Relaxed crystal structures

Cu2GaCrO4 (P-3m1), relaxed in r2SCAN+rVV10:
{"group": "P-3m1", "cell": {"a": 2.95, "c": 11.412}, "sites": [["Cr", "1a", 0, 0, 0], ["Ga", "1b", 0, 0, 0.5], ["Cu", "2d", "1/3", "2/3", 0.2495], ["O", "2d", "1/3", "2/3", 0.0891], ["O", "2d", "1/3", "2/3", 0.4114]]}

ScCr2Ga (Fm-3m), relaxed in r2SCAN+rVV10:
{"group": "Fm-3m", "cell": {"a": 6.36}, "sites": [["Ga", "4a", 0, 0, 0], ["Sc", "4b", 0.5, 0.5, 0.5], ["Cr", "8c", 0.25, 0.25, 0.25]]}

LuCr2Ga (Fm-3m), relaxed in r2SCAN+rVV10:
{"group": "Fm-3m", "cell": {"a": 6.493}, "sites": [["Ga", "4a", 0, 0, 0], ["Lu", "4b", 0.5, 0.5, 0.5], ["Cr", "8c", 0.25, 0.25, 0.25]]}

MgHfCr4Ga2 (P4/mmm), relaxed in r2SCAN+rVV10:
{"group": "P4/mmm", "cell": {"a": 4.473, "c": 6.297}, "sites": [["Hf", "1a", 0, 0, 0], ["Ga", "1c", 0.5, 0.5, 0], ["Mg", "1d", 0.5, 0.5, 0.5], ["Ga", "1b", 0, 0, 0.5], ["Cr", "4i", 0, 0.5, 0.2503]]}

Lu2Cr4GaAl (R-3m), relaxed in r2SCAN+rVV10:
{"group": "R-3m", "cell": {"a": 4.61, "c": 22.585}, "sites": [["Ga", "3a", 0, 0, 0], ["Al", "3b", 0, 0, 0.5], ["Lu", "6c", 0, 0, 0.2504], ["Cr", "6c", 0, 0, 0.1253], ["Cr", "6c", 0, 0, 0.3753]]}

Sc2Cr4InGa (R-3m), relaxed in r2SCAN+rVV10:
{"group": "R-3m", "cell": {"a": 4.59, "c": 22.494}, "sites": [["Ga", "3a", 0, 0, 0], ["In", "3b", 0, 0, 0.5], ["Sc", "6c", 0, 0, 0.2507], ["Cr", "6c", 0, 0, 0.1219], ["Cr", "6c", 0, 0, 0.3728]]}

ScCr2Ga (I4/mmm), relaxed in r2SCAN+rVV10:
{"group": "I4/mmm", "cell": {"a": 4.415, "c": 13.297}, "sites": [["Sc", "4e", 0, 0, 0.1275], ["Ga", "4e", 0, 0, 0.373], ["Cr", "4c", 0, 0.5, 0], ["Cr", "4d", 0, 0.5, 0.25]]}

ScMoCrGa (P42/mmc), relaxed in r2SCAN+rVV10:
{"group": "P4_2/mmc", "cell": {"a": 4.544, "c": 6.46}, "sites": [["Sc", "2c", 0, 0.5, 0], ["Ga", "2d", 0, 0.5, 0.5], ["Cr", "2e", 0, 0, 0.25], ["Mo", "2f", 0.5, 0.5, 0.25]]}

YCr2Ga (Fm-3m), relaxed in r2SCAN+rVV10:
{"group": "Fm-3m", "cell": {"a": 6.606}, "sites": [["Ga", "4a", 0, 0, 0], ["Y", "4b", 0.5, 0.5, 0.5], ["Cr", "8c", 0.25, 0.25, 0.25]]}

ScCr2Ga (Fm-3m), relaxed in HSE06+D3:
{"group": "Fm-3m", "cell": {"a": 6.317}, "sites": [["Ga", "4a", 0, 0, 0], ["Sc", "4b", 0.5, 0.5, 0.5], ["Cr", "8c", 0.25, 0.25, 0.25]]}
